Relaxed structures from a DFT study of aniline adsorbed on bare RuO2(110)

They can include metastable forms and reference structures, such as a clean host or a free molecule. Learned potentials proposed many of the starting structures, and made any amorphous part.

A slab (C6H7NO72Ru36, net moment 10.1 μB), relaxed in r2SCAN+rVV10 with the first 36 atoms held:
122
Lattice="11.253 0 0 -4.1649 10.4539 0 0 0 30" pbc="T T F"
O 0 0 5
O 8.683 1.742 5
O 6.114 3.484 5
O 3.544 5.227 5
O 0.975 6.969 5
O -1.594 8.711 5
O 2.367 0.725 6.229
Ru 4.341 0.871 6.229
Ru 9.967 0.871 6.229
O 6.316 1.017 6.229
O -0.202 2.467 6.229
Ru 1.772 2.613 6.229
Ru 7.398 2.613 6.229
O 3.747 2.759 6.229
O 8.481 4.21 6.229
Ru -0.797 4.356 6.229
Ru 4.829 4.356 6.229
O 1.177 4.501 6.229
O 5.911 5.952 6.229
Ru 2.26 6.098 6.229
Ru 7.886 6.098 6.229
O -1.392 6.244 6.229
O 3.342 7.694 6.229
Ru -0.31 7.84 6.229
Ru 5.316 7.84 6.229
O 7.29 7.986 6.229
O 0.773 9.436 6.229
Ru -2.879 9.582 6.229
Ru 2.747 9.582 6.229
O 4.721 9.728 6.229
O 0 0 7.457
O 8.683 1.742 7.457
O 6.114 3.484 7.457
O 3.544 5.227 7.457
O 0.975 6.969 7.457
O -1.594 8.711 7.457
O 4.342 0.875 8.1
O 1.774 2.616 8.1
O -0.798 4.36 8.102
O 7.887 6.103 8.111
O 5.324 7.839 8.105
O 2.748 9.586 8.1
Ru 5.628 0.002 9.319
Ru 3.058 1.745 9.326
Ru 0.488 3.488 9.321
Ru 9.166 5.232 9.334
Ru 6.6 6.973 9.348
Ru 4.042 8.707 9.324
Ru 0.001 0.006 9.415
O 1.976 0.148 9.38
O 6.712 1.597 9.38
Ru 8.687 1.744 9.413
O -0.593 1.893 9.37
O 4.141 3.342 9.385
Ru 6.117 3.486 9.415
O 8.09 3.631 9.377
O 1.57 5.083 9.377
Ru 3.544 5.23 9.416
O 5.519 5.374 9.382
O -0.998 6.825 9.383
Ru 0.978 6.972 9.412
O 2.951 7.117 9.368
O 7.685 8.569 9.392
Ru -1.591 8.713 9.414
O 0.383 8.859 9.371
O 5.116 10.309 9.376
O 4.343 0.873 10.565
O 1.772 2.617 10.565
O -0.797 4.358 10.562
O 7.889 6.088 10.589
O 5.297 7.837 10.576
O 2.751 9.578 10.552
O -0.005 0.03 11.341
O 8.699 1.75 11.343
O 6.124 3.482 11.339
O 3.536 5.241 11.341
O 0.988 6.976 11.342
O -1.566 8.724 11.338
Ru 4.347 0.879 12.416
Ru 1.777 2.624 12.415
Ru -0.791 4.359 12.412
Ru 2.754 9.589 12.4
Ru 7.892 6.105 12.477
Ru 5.335 7.844 12.478
O 7.301 7.989 12.495
O 2.38 0.755 12.615
O 6.312 1.002 12.607
O -0.183 2.492 12.64
O 3.737 2.751 12.608
O 8.506 4.225 12.613
Ru 4.835 4.367 12.631
O 1.169 4.492 12.62
O 5.927 5.966 12.554
O -1.387 6.228 12.61
O 3.358 7.727 12.646
O 0.797 9.462 12.619
Ru -2.873 9.593 12.609
O 4.705 9.726 12.608
Ru 9.963 0.88 12.673
Ru 7.411 2.617 12.658
Ru 2.263 6.112 12.672
Ru -0.291 7.841 12.66
O 6.115 3.475 13.75
O 8.685 1.74 13.802
O 3.545 5.245 13.776
O 0.982 6.972 13.803
O -1.573 8.729 13.752
O 7.06 10.42 13.784
H -2.941 7.546 14.654
N 5.626 7.935 14.657
H 6.146 8.821 14.702
C 7.724 6.705 15.012
H 4.718 8.049 15.097
C 6.338 6.828 15.215
H -1.79 5.51 15.368
C 8.388 5.574 15.502
C 5.646 5.838 15.895
H 4.573 5.917 16.021
C 7.693 4.574 16.163
C 6.326 4.722 16.367
H 8.205 3.686 16.509
H 5.769 3.946 16.878

A slab (C6H7NO72Ru36, net moment 10.1 μB), relaxed in r2SCAN+rVV10 with the first 36 atoms held:
122
Lattice="11.253 0 0 -4.1649 10.4539 0 0 0 30" pbc="T T F"
O 0 0 5
O 8.683 1.742 5
O 6.114 3.484 5
O 3.544 5.227 5
O 0.975 6.969 5
O -1.594 8.711 5
O 2.367 0.725 6.229
Ru 4.341 0.871 6.229
Ru 9.967 0.871 6.229
O 6.316 1.017 6.229
O -0.202 2.467 6.229
Ru 1.772 2.613 6.229
Ru 7.398 2.613 6.229
O 3.747 2.759 6.229
O 8.481 4.21 6.229
Ru -0.797 4.356 6.229
Ru 4.829 4.356 6.229
O 1.177 4.501 6.229
O 5.911 5.952 6.229
Ru 2.26 6.098 6.229
Ru 7.886 6.098 6.229
O -1.392 6.244 6.229
O 3.342 7.694 6.229
Ru -0.31 7.84 6.229
Ru 5.316 7.84 6.229
O 7.29 7.986 6.229
O 0.773 9.436 6.229
Ru -2.879 9.582 6.229
Ru 2.747 9.582 6.229
O 4.721 9.728 6.229
O 0 0 7.457
O 8.683 1.742 7.457
O 6.114 3.484 7.457
O 3.544 5.227 7.457
O 0.975 6.969 7.457
O -1.594 8.711 7.457
O 4.34 0.868 8.1
O 1.771 2.609 8.1
O -0.799 4.352 8.1
O 7.879 6.099 8.105
O 5.316 7.835 8.111
O 2.747 9.578 8.102
Ru 3.055 1.739 9.326
Ru 0.486 3.482 9.32
Ru 9.16 5.231 9.325
Ru 6.603 6.965 9.348
Ru 4.036 8.706 9.333
Ru 1.461 10.45 9.321
O 1.973 0.142 9.384
O 6.707 1.591 9.37
Ru 8.68 1.74 9.413
O -0.598 1.887 9.38
O 4.138 3.335 9.38
Ru 6.113 3.478 9.415
O 8.086 3.629 9.376
O 1.566 5.078 9.371
Ru 3.541 5.224 9.414
O 5.518 5.369 9.392
O -1.001 6.821 9.369
Ru 0.972 6.966 9.413
O 2.947 7.112 9.383
O 7.683 8.564 9.382
Ru -1.595 8.708 9.415
O 0.379 8.854 9.377
O 5.112 10.306 9.377
Ru 7.086 10.452 9.414
O 4.341 0.867 10.565
O 1.771 2.611 10.565
O -0.802 4.359 10.553
O 7.904 6.1 10.577
O 5.313 7.85 10.588
O 2.746 9.58 10.562
O 11.244 0.002 11.339
O 8.668 1.735 11.343
O 6.119 3.455 11.341
O 3.516 5.213 11.338
O 0.961 6.962 11.342
O -1.588 8.697 11.341
Ru 4.337 0.861 12.414
Ru 1.767 2.605 12.417
Ru -0.804 4.349 12.401
Ru 2.74 9.579 12.412
O 5.901 5.949 12.496
Ru 7.866 6.094 12.479
Ru 5.31 7.834 12.475
O 2.376 0.733 12.61
O 6.297 0.992 12.64
O -0.198 2.482 12.607
O 3.734 2.729 12.616
O 8.498 4.213 12.609
Ru 4.822 4.345 12.61
O 1.152 4.476 12.618
O -1.409 6.212 12.646
O 3.336 7.71 12.61
O 7.274 7.972 12.555
O 0.779 9.446 12.62
Ru -2.886 9.57 12.632
O 4.695 9.713 12.612
Ru 9.956 0.867 12.657
Ru 7.403 2.604 12.672
Ru 2.241 6.096 12.66
Ru -0.315 7.827 12.671
O -0.001 0.007 13.751
O 8.682 1.743 13.8
O 6.141 3.518 13.785
O 3.523 5.209 13.752
O 0.967 6.965 13.801
O -1.597 8.693 13.777
H 7.052 5.125 14.708
N 7.576 6.008 14.66
H 4.893 6.395 14.659
C 5.48 7.236 15.017
H 8.484 5.893 15.101
C 6.866 7.116 15.219
H 3.739 8.426 15.373
C 4.814 8.365 15.508
C 7.557 8.107 15.9
H -2.623 8.03 16.025
C 5.506 9.365 16.171
C 6.874 9.22 16.373
H 4.991 10.251 16.52
H -3.825 9.998 16.884

A slab (C6H7NO72Ru36, net moment 10.1 μB), relaxed in r2SCAN+rVV10 with the first 36 atoms held:
122
Lattice="11.253 0 0 -4.1649 10.4539 0 0 0 30" pbc="T T F"
O 0 0 5
O 8.683 1.742 5
O 6.114 3.484 5
O 3.544 5.227 5
O 0.975 6.969 5
O -1.594 8.711 5
O 2.367 0.725 6.229
Ru 4.341 0.871 6.229
Ru 9.967 0.871 6.229
O 6.316 1.017 6.229
O -0.202 2.467 6.229
Ru 1.772 2.613 6.229
Ru 7.398 2.613 6.229
O 3.747 2.759 6.229
O 8.481 4.21 6.229
Ru -0.797 4.356 6.229
Ru 4.829 4.356 6.229
O 1.177 4.501 6.229
O 5.911 5.952 6.229
Ru 2.26 6.098 6.229
Ru 7.886 6.098 6.229
O -1.392 6.244 6.229
O 3.342 7.694 6.229
Ru -0.31 7.84 6.229
Ru 5.316 7.84 6.229
O 7.29 7.986 6.229
O 0.773 9.436 6.229
Ru -2.879 9.582 6.229
Ru 2.747 9.582 6.229
O 4.721 9.728 6.229
O 0 0 7.457
O 8.683 1.742 7.457
O 6.114 3.484 7.457
O 3.544 5.227 7.457
O 0.975 6.969 7.457
O -1.594 8.711 7.457
O 4.331 0.869 8.103
O 1.762 2.613 8.114
O -0.792 4.346 8.112
O 7.888 6.088 8.101
O 5.313 7.834 8.099
O 2.741 9.578 8.1
Ru 3.046 1.747 9.337
Ru -2.073 5.218 9.335
Ru 6.601 6.963 9.319
Ru 4.028 8.707 9.324
Ru 1.455 10.451 9.321
O 1.972 0.143 9.382
O 6.702 1.592 9.364
Ru 8.676 1.738 9.41
O -0.599 1.882 9.4
O 4.137 3.334 9.37
Ru 0.485 3.479 9.364
Ru 6.111 3.479 9.411
O 8.087 3.627 9.382
O 1.567 5.076 9.387
Ru 3.543 5.22 9.413
O 5.518 5.368 9.379
O -1.002 6.82 9.371
Ru 0.97 6.965 9.413
O 2.946 7.109 9.387
O 7.682 8.558 9.362
Ru -1.599 8.707 9.412
O 0.375 8.854 9.381
O 5.111 10.303 9.377
Ru 7.088 10.445 9.411
O 4.335 0.876 10.563
O 1.786 2.614 10.608
O -0.802 4.371 10.604
O 7.895 6.097 10.557
O 5.319 7.837 10.558
O 2.742 9.583 10.558
O 8.639 1.727 11.329
O 6.098 3.462 11.336
O 3.546 5.199 11.336
O 0.95 6.961 11.336
O -1.612 8.69 11.34
O 7.094 10.406 11.332
Ru 4.323 0.871 12.413
Ru 7.886 6.082 12.406
Ru 5.313 7.825 12.408
Ru 2.732 9.574 12.409
O -0.218 2.446 12.463
Ru 1.746 2.606 12.509
Ru -0.801 4.326 12.501
O 2.371 0.729 12.632
Ru 9.952 0.847 12.58
O 6.282 0.988 12.627
O 8.477 4.215 12.615
O 1.16 4.483 12.617
O 5.931 5.954 12.589
Ru 2.261 6.093 12.614
O 3.35 7.704 12.565
O 7.276 7.946 12.633
O 0.765 9.457 12.588
O 4.696 9.693 12.599
Ru 7.378 2.605 12.666
O 3.724 2.733 12.67
Ru 4.834 4.34 12.663
O -1.412 6.213 12.674
Ru -0.323 7.841 12.654
Ru -2.88 9.564 12.674
O 8.659 1.729 13.743
O 3.593 5.266 13.748
O 1.008 7.036 13.741
O 7.083 10.428 13.748
O 6.117 3.486 13.806
O -1.595 8.704 13.814
H -0.586 1.852 14.911
C 1.361 2.712 15.143
C -0.029 2.763 15.055
C -0.726 3.972 15.125
H 9.44 3.954 15.132
H 1.859 1.747 15.173
H -1.65 6.367 15.492
C 2.035 3.886 15.559
C -0.038 5.134 15.57
H 3.106 3.861 15.713
C 1.355 5.055 15.786
H -0.188 7.129 15.835
N -0.714 6.269 15.852
H 1.887 5.942 16.108

A slab (C6H7NO72Ru36, net moment 4.4 μB), relaxed in rev-vdW-DF2 with the first 36 atoms held:
122
Lattice="11.316 0 0 -4.1882 10.5124 0 0 0 30.168" pbc="T T F"
O 0 0 5.028
O 8.732 1.752 5.028
O 6.148 3.503 5.028
O 3.564 5.256 5.028
O 0.981 7.008 5.028
O -1.603 8.76 5.028
O 2.38 0.729 6.264
Ru 4.365 0.876 6.264
Ru 10.023 0.876 6.264
O 6.351 1.023 6.264
O -0.203 2.481 6.264
Ru 1.782 2.628 6.264
Ru 7.439 2.628 6.264
O 3.768 2.775 6.264
O 8.528 4.234 6.264
Ru -0.802 4.38 6.264
Ru 4.856 4.38 6.264
O 1.184 4.526 6.264
O 5.944 5.985 6.264
Ru 2.273 6.132 6.264
Ru 7.93 6.132 6.264
O -1.4 6.279 6.264
O 3.361 7.737 6.264
Ru -0.312 7.884 6.264
Ru 5.346 7.884 6.264
O 7.331 8.031 6.264
O 0.777 9.489 6.264
Ru -2.895 9.636 6.264
Ru 2.762 9.636 6.264
O 4.747 9.783 6.264
O 0 0 7.499
O 8.732 1.752 7.499
O 6.148 3.503 7.499
O 3.564 5.256 7.499
O 0.981 7.008 7.499
O -1.603 8.76 7.499
O 4.363 0.87 8.156
O 1.778 2.622 8.157
O -0.802 4.376 8.158
O 7.922 6.133 8.161
O 5.344 7.881 8.167
O 2.762 9.627 8.16
O 1.976 0.134 9.437
O 6.749 1.605 9.417
Ru 3.071 1.748 9.373
O -0.609 1.889 9.437
O 4.164 3.36 9.422
Ru 0.489 3.501 9.37
Ru 6.147 3.498 9.443
O 8.128 3.642 9.426
O 1.583 5.112 9.424
Ru 9.213 5.26 9.371
O 5.543 5.393 9.436
O -1.001 6.866 9.419
Ru 6.639 7.005 9.391
O 2.961 7.141 9.44
O 7.73 8.62 9.428
Ru 4.058 8.753 9.382
O 0.375 8.894 9.432
O 5.143 10.371 9.427
Ru 1.469 10.506 9.37
Ru 8.727 1.751 9.462
Ru 3.563 5.251 9.46
Ru 0.978 7.003 9.454
Ru -1.604 8.756 9.458
Ru 7.123 10.51 9.454
O 4.362 0.867 10.596
O 1.782 2.624 10.603
O -0.808 4.383 10.588
O 7.949 6.14 10.607
O 5.345 7.892 10.624
O 2.76 9.634 10.601
O 8.719 1.729 11.398
O 6.144 3.471 11.367
O 3.532 5.236 11.394
O 0.964 6.988 11.39
O -1.61 8.739 11.39
O 7.107 10.502 11.385
Ru 4.351 0.85 12.468
Ru 1.771 2.606 12.482
Ru -0.821 4.359 12.463
O 5.933 5.965 12.521
Ru 7.9 6.116 12.532
Ru 5.334 7.858 12.54
Ru 2.747 9.621 12.48
O 2.381 0.73 12.62
O 6.315 0.991 12.645
O -0.203 2.492 12.614
O 3.752 2.726 12.628
O 8.527 4.235 12.602
O 1.148 4.482 12.634
O 3.357 7.745 12.622
O 7.303 8.001 12.602
O 0.783 9.486 12.628
O 4.709 9.745 12.645
Ru 9.999 0.858 12.69
Ru 7.389 2.636 12.705
Ru 4.872 4.331 12.668
Ru 2.258 6.111 12.687
O -1.429 6.226 12.667
Ru -0.321 7.851 12.707
Ru -2.917 9.614 12.678
O 0.005 0.018 13.784
O 8.712 1.758 13.766
O 3.56 5.214 13.756
O 0.978 6.998 13.822
O -1.614 8.743 13.786
O 6.183 3.575 13.923
H 7.035 5.094 14.729
N 7.581 5.985 14.707
H 4.887 6.406 14.709
C 5.494 7.255 15.04
H 8.487 5.848 15.167
C 6.883 7.108 15.257
H 3.762 8.486 15.39
C 4.843 8.405 15.525
C 7.589 8.097 15.937
H -2.648 8.001 16.071
C 5.554 9.401 16.186
C 6.923 9.233 16.398
H 5.05 10.307 16.526
H -3.823 10.009 16.911

A slab (C6H7NO72Ru36, net moment 7.9 μB), relaxed in vdW-DF2 with the first 36 atoms held:
122
Lattice="11.6063 0 0 -4.2956 10.7821 0 0 0 30.942" pbc="T T F"
O 0 0 5.157
O 8.956 1.797 5.157
O 6.306 3.593 5.157
O 3.655 5.391 5.157
O 1.006 7.188 5.157
O -1.644 8.985 5.157
O 2.441 0.748 6.425
Ru 4.477 0.898 6.425
Ru 10.28 0.898 6.425
O 6.514 1.049 6.425
O -0.208 2.545 6.425
Ru 1.828 2.695 6.425
Ru 7.63 2.695 6.425
O 3.865 2.846 6.425
O 8.747 4.342 6.425
Ru -0.822 4.493 6.425
Ru 4.981 4.493 6.425
O 1.214 4.642 6.425
O 6.097 6.139 6.425
Ru 2.331 6.29 6.425
Ru 8.134 6.29 6.425
O -1.436 6.44 6.425
O 3.447 7.936 6.425
Ru -0.32 8.086 6.425
Ru 5.483 8.086 6.425
O 7.519 8.237 6.425
O 0.797 9.732 6.425
Ru -2.969 9.883 6.425
Ru 2.833 9.883 6.425
O 4.869 10.034 6.425
O 0 0 7.691
O 8.956 1.797 7.691
O 6.306 3.593 7.691
O 3.655 5.391 7.691
O 1.006 7.188 7.691
O -1.644 8.985 7.691
O 4.475 0.895 8.367
O 1.826 2.691 8.367
O -0.826 4.489 8.369
O 8.127 6.288 8.373
O 5.482 8.081 8.376
O 2.832 9.878 8.369
Ru 3.15 1.793 9.62
Ru 0.5 3.591 9.614
Ru 9.446 5.395 9.623
Ru 6.813 7.181 9.636
Ru 4.16 8.979 9.622
Ru 1.505 10.778 9.617
O 2.03 0.141 9.678
O 6.92 1.645 9.666
Ru 8.953 1.794 9.699
O -0.62 1.94 9.673
O 4.27 3.445 9.672
Ru 6.304 3.587 9.699
O 8.336 3.738 9.674
O 1.618 5.241 9.665
Ru 3.651 5.388 9.698
O 5.687 5.531 9.683
O -1.032 7.038 9.665
Ru 1.002 7.184 9.698
O 3.036 7.331 9.675
O 7.927 8.836 9.673
Ru -1.646 8.981 9.7
O 0.386 9.127 9.673
O 5.274 10.633 9.667
Ru 7.307 10.779 9.698
O 4.476 0.893 10.884
O 1.825 2.692 10.885
O -0.829 4.495 10.875
O 8.147 6.291 10.902
O 5.48 8.092 10.895
O 2.83 9.88 10.884
O 8.945 1.783 11.679
O 6.304 3.567 11.679
O 3.631 5.377 11.675
O 0.992 7.175 11.679
O -1.647 8.968 11.679
O 7.298 10.776 11.675
Ru 4.47 0.884 12.801
Ru 1.819 2.682 12.805
Ru -0.833 4.48 12.79
Ru 5.473 8.072 12.834
Ru 2.824 9.873 12.803
O 6.084 6.137 12.884
Ru 8.11 6.28 12.878
O 7.493 8.213 12.938
O 2.451 0.756 12.96
Ru 10.265 0.889 13.033
O 6.489 1.013 12.99
O -0.205 2.563 12.963
Ru 7.629 2.681 13.046
O 3.846 2.808 12.966
O 8.765 4.346 12.971
Ru 4.97 4.476 12.988
O 1.181 4.606 12.976
Ru 2.312 6.281 13.034
O -1.459 6.394 13.008
O 3.446 7.952 12.968
Ru -0.326 8.068 13.045
O 0.808 9.744 12.976
Ru -2.981 9.868 13.004
O 4.837 10.003 12.98
O -0.003 0.009 14.127
O 3.634 5.37 14.131
O 8.948 1.792 14.185
O 6.331 3.622 14.171
O 0.998 7.182 14.186
O -1.647 8.964 14.155
N 7.85 6.18 15.143
H 7.353 5.286 15.228
H 5.151 6.489 15.278
H 8.778 6.084 15.555
C 5.714 7.338 15.639
C 7.12 7.281 15.751
H 3.946 8.481 16.069
C 5.027 8.457 16.143
H -2.708 8.294 16.422
C 7.818 8.322 16.368
C 5.725 9.508 16.742
C 7.117 9.428 16.862
H 5.196 10.38 17.103
H -3.939 10.24 17.319
